Relaxed surfaces of Cu3Ir2 (R-3m)

Miller indices refer to the conventional cell with roughly a = 2.7 Å, c = 62.4 Å. A slab's termination, or an adsorbate's site, needn't be the most stable one. Unless it was free, the lattice is the bulk crystal's, which may come from another functional.

A (0001) slab (6 Cu and 4 Ir atoms), relaxed in RPBE:
10
Lattice="2.7074 0 0 -1.3537 2.3447 0 0 0 33.6509" pbc="T T F"
Cu 0 0 7.198
Cu 0 1.563 9.225
Cu 1.354 0.782 11.269
Ir 0 0 13.453
Ir 0 1.563 15.694
Ir 1.354 0.782 17.957
Ir 0 0 20.198
Cu 0 1.563 22.382
Cu 1.354 0.782 24.426
Cu 0 0 26.453

A (0001) slab with O added as an adsorbate (42 Cu, 28 Ir and 1 O atoms), relaxed in RPBE with the first 35 atoms held:
71
Lattice="-1.3537 7.034 0 -6.7684 2.3447 0 0 0 33.6509" pbc="T T F"
Cu 0 0 5.948
Cu -4.061 2.345 5.948
Cu -1.354 2.345 5.948
Cu -5.415 4.689 5.948
Cu -2.707 4.689 5.948
Cu -6.768 7.034 5.948
Cu -4.061 7.034 5.948
Cu -2.707 1.563 7.975
Cu -6.768 3.908 7.975
Cu -4.061 3.908 7.975
Cu -1.354 3.908 7.975
Cu -5.415 6.252 7.975
Cu -2.707 6.252 7.975
Cu -6.768 8.597 7.975
Cu -1.354 0.782 10.019
Cu -5.415 3.126 10.019
Cu -2.707 3.126 10.019
Cu -6.768 5.471 10.019
Cu -4.061 5.471 10.019
Cu -1.354 5.471 10.019
Cu -5.415 7.816 10.019
Ir 0 0 12.203
Ir -4.061 2.345 12.203
Ir -1.354 2.345 12.203
Ir -5.415 4.689 12.203
Ir -2.707 4.689 12.203
Ir -6.768 7.034 12.203
Ir -4.061 7.034 12.203
Ir -2.707 1.563 14.444
Ir -6.768 3.908 14.444
Ir -4.061 3.908 14.444
Ir -1.354 3.908 14.444
Ir -5.415 6.252 14.444
Ir -2.707 6.252 14.444
Ir -6.768 8.597 14.444
Ir -1.354 0.782 16.704
Ir -5.413 3.125 16.704
Ir -2.708 3.126 16.704
Ir -6.77 5.47 16.704
Ir -4.061 5.472 16.704
Ir -1.354 5.471 16.702
Ir -5.415 7.815 16.704
Ir 0 0 18.939
Ir -4.061 2.346 18.945
Ir -1.352 2.344 18.945
Ir -5.415 4.689 18.933
Ir -2.708 4.689 18.939
Ir -6.768 7.034 18.939
Ir -4.063 7.033 18.945
Cu -2.707 1.563 21.125
Cu -6.76 3.903 21.13
Cu -4.061 3.917 21.13
Cu -1.356 3.905 21.119
Cu -5.423 6.248 21.13
Cu -2.708 6.256 21.119
Cu -6.765 8.596 21.119
Cu -1.354 5.471 23.142
Cu -1.359 0.787 23.17
Cu -5.379 3.109 23.175
Cu -2.71 3.119 23.17
Cu -6.801 5.449 23.175
Cu -4.064 5.51 23.175
Cu -5.407 7.817 23.17
Cu -2.714 4.749 25.15
Cu -6.817 6.999 25.15
Cu -8.067 9.354 25.15
Cu -5.415 4.689 25.154
Cu -4.129 2.388 25.289
Cu -1.282 2.382 25.289
Cu -4.065 6.953 25.289
O -2.707 1.563 26.258

A (0001) slab with O added as an adsorbate (42 Cu, 28 Ir and 1 O atoms), relaxed in RPBE with the first 35 atoms held:
71
Lattice="-1.3537 7.034 0 -6.7684 2.3447 0 0 0 33.6509" pbc="T T F"
Cu 0 0 5.948
Cu -4.061 2.345 5.948
Cu -1.354 2.345 5.948
Cu -5.415 4.689 5.948
Cu -2.707 4.689 5.948
Cu -6.768 7.034 5.948
Cu -4.061 7.034 5.948
Cu -2.707 1.563 7.975
Cu -6.768 3.908 7.975
Cu -4.061 3.908 7.975
Cu -1.354 3.908 7.975
Cu -5.415 6.252 7.975
Cu -2.707 6.252 7.975
Cu -6.768 8.597 7.975
Cu -1.354 0.782 10.019
Cu -5.415 3.126 10.019
Cu -2.707 3.126 10.019
Cu -6.768 5.471 10.019
Cu -4.061 5.471 10.019
Cu -1.354 5.471 10.019
Cu -5.415 7.816 10.019
Ir 0 0 12.203
Ir -4.061 2.345 12.203
Ir -1.354 2.345 12.203
Ir -5.415 4.689 12.203
Ir -2.707 4.689 12.203
Ir -6.768 7.034 12.203
Ir -4.061 7.034 12.203
Ir -2.707 1.563 14.444
Ir -6.768 3.908 14.444
Ir -4.061 3.908 14.444
Ir -1.354 3.908 14.444
Ir -5.415 6.252 14.444
Ir -2.707 6.252 14.444
Ir -6.768 8.597 14.444
Ir -1.354 0.782 16.703
Ir -5.414 3.126 16.705
Ir -2.707 3.127 16.705
Ir -6.77 5.47 16.704
Ir -4.061 5.471 16.705
Ir -1.354 5.472 16.704
Ir -5.413 7.815 16.704
Ir -4.061 2.346 18.942
Ir -1.353 2.345 18.943
Ir -5.414 4.688 18.942
Ir -2.708 4.689 18.942
Ir -6.768 7.034 18.935
Ir -4.061 7.035 18.943
Ir -1.354 7.033 18.943
Cu -2.711 1.566 21.128
Cu -6.764 3.91 21.128
Cu -4.061 3.908 21.132
Cu -1.351 3.916 21.12
Cu -2.708 6.247 21.128
Cu -5.423 6.251 21.12
Cu -6.763 8.59 21.12
Cu -1.354 0.782 23.159
Cu -5.432 3.107 23.168
Cu -2.682 3.121 23.168
Cu -6.797 5.46 23.171
Cu -4.069 5.496 23.168
Cu -1.349 5.501 23.171
Cu -5.391 7.796 23.171
Cu -4.115 2.366 25.155
Cu -2.699 4.632 25.155
Cu -5.369 4.725 25.155
Cu -6.768 7.034 25.152
Cu -1.356 2.424 25.308
Cu -4.128 6.992 25.308
Cu -8.053 9.341 25.308
O -1.354 0.782 26.285

A (0001) slab with CO added as an adsorbate (1 C, 42 Cu, 28 Ir and 1 O atoms), relaxed in RPBE with the first 35 atoms held:
72
Lattice="-1.3537 7.034 0 -6.7684 2.3447 0 0 0 33.6509" pbc="T T F"
Cu 0 0 5.948
Cu -4.061 2.345 5.948
Cu -1.354 2.345 5.948
Cu -5.415 4.689 5.948
Cu -2.707 4.689 5.948
Cu -6.768 7.034 5.948
Cu -4.061 7.034 5.948
Cu -2.707 1.563 7.975
Cu -6.768 3.908 7.975
Cu -4.061 3.908 7.975
Cu -1.354 3.908 7.975
Cu -5.415 6.252 7.975
Cu -2.707 6.252 7.975
Cu -6.768 8.597 7.975
Cu -1.354 0.782 10.019
Cu -5.415 3.126 10.019
Cu -2.707 3.126 10.019
Cu -6.768 5.471 10.019
Cu -4.061 5.471 10.019
Cu -1.354 5.471 10.019
Cu -5.415 7.816 10.019
Ir 0 0 12.203
Ir -4.061 2.345 12.203
Ir -1.354 2.345 12.203
Ir -5.415 4.689 12.203
Ir -2.707 4.689 12.203
Ir -6.768 7.034 12.203
Ir -4.061 7.034 12.203
Ir -2.707 1.563 14.444
Ir -6.768 3.908 14.444
Ir -4.061 3.908 14.444
Ir -1.354 3.908 14.444
Ir -5.415 6.252 14.444
Ir -2.707 6.252 14.444
Ir -6.768 8.597 14.444
Ir -1.354 0.782 16.703
Ir -5.416 3.126 16.703
Ir -2.708 3.126 16.701
Ir -6.769 5.47 16.703
Ir -4.061 5.471 16.703
Ir -1.354 5.471 16.703
Ir -5.416 7.817 16.703
Ir -0.001 0 18.937
Ir -4.059 2.344 18.944
Ir -1.355 2.348 18.944
Ir -5.417 4.69 18.94
Ir -2.71 4.688 18.944
Ir -6.769 7.035 18.94
Ir -4.061 7.034 18.94
Cu -2.697 1.555 21.13
Cu -6.772 3.903 21.119
Cu -4.076 3.903 21.13
Cu -1.354 3.923 21.13
Cu -5.417 6.253 21.122
Cu -2.704 6.255 21.119
Cu -6.774 8.602 21.119
Cu -2.711 3.128 23.146
Cu -1.324 0.763 23.2
Cu -5.452 3.108 23.199
Cu -6.773 5.463 23.155
Cu -4.057 5.476 23.155
Cu -1.358 5.511 23.199
Cu -5.426 7.821 23.155
Cu -4.033 2.339 25.172
Cu -1.368 2.377 25.174
Cu -5.407 4.716 25.174
Cu -2.734 4.667 25.173
Cu -6.758 7.012 25.174
Cu -4.093 7.034 25.175
Cu -0.003 0.001 25.35
C -6.746 2.344 27.222
O -6.725 2.342 28.374

A (0001) slab with CO added as an adsorbate (1 C, 42 Cu, 28 Ir and 1 O atoms), relaxed in RPBE with the first 35 atoms held:
72
Lattice="-1.3537 7.034 0 -6.7684 2.3447 0 0 0 33.6509" pbc="T T F"
Cu 0 0 5.948
Cu -4.061 2.345 5.948
Cu -1.354 2.345 5.948
Cu -5.415 4.689 5.948
Cu -2.707 4.689 5.948
Cu -6.768 7.034 5.948
Cu -4.061 7.034 5.948
Cu -2.707 1.563 7.975
Cu -6.768 3.908 7.975
Cu -4.061 3.908 7.975
Cu -1.354 3.908 7.975
Cu -5.415 6.252 7.975
Cu -2.707 6.252 7.975
Cu -6.768 8.597 7.975
Cu -1.354 0.782 10.019
Cu -5.415 3.126 10.019
Cu -2.707 3.126 10.019
Cu -6.768 5.471 10.019
Cu -4.061 5.471 10.019
Cu -1.354 5.471 10.019
Cu -5.415 7.816 10.019
Ir 0 0 12.203
Ir -4.061 2.345 12.203
Ir -1.354 2.345 12.203
Ir -5.415 4.689 12.203
Ir -2.707 4.689 12.203
Ir -6.768 7.034 12.203
Ir -4.061 7.034 12.203
Ir -2.707 1.563 14.444
Ir -6.768 3.908 14.444
Ir -4.061 3.908 14.444
Ir -1.354 3.908 14.444
Ir -5.415 6.252 14.444
Ir -2.707 6.252 14.444
Ir -6.768 8.597 14.444
Ir -1.355 0.781 16.702
Ir -5.414 3.125 16.703
Ir -2.707 3.125 16.702
Ir -6.769 5.471 16.703
Ir -4.06 5.471 16.703
Ir -1.354 5.471 16.705
Ir -5.414 7.816 16.702
Ir -6.768 2.345 18.941
Ir -4.06 2.346 18.94
Ir -1.352 2.343 18.94
Ir -5.415 4.689 18.946
Ir -2.708 4.689 18.941
Ir -6.768 7.033 18.941
Ir -4.063 7.033 18.94
Cu -2.707 1.562 21.127
Cu -6.76 3.899 21.132
Cu -4.058 3.918 21.132
Cu -1.349 3.903 21.12
Cu -5.425 6.248 21.132
Cu -2.713 6.25 21.12
Cu -6.767 8.602 21.12
Cu -1.353 0.778 23.165
Cu -5.368 3.112 23.189
Cu -2.705 3.127 23.165
Cu -6.802 5.436 23.189
Cu -4.073 5.516 23.189
Cu -1.353 5.47 23.151
Cu -5.417 7.815 23.165
Cu -6.731 2.335 25.176
Cu -5.414 4.688 25.197
Cu -2.718 4.724 25.176
Cu -6.793 7.005 25.176
Cu -4.048 2.331 25.273
Cu -1.37 2.339 25.273
Cu -4.056 7.049 25.273
C -2.708 1.562 26.671
O -2.708 1.562 27.851
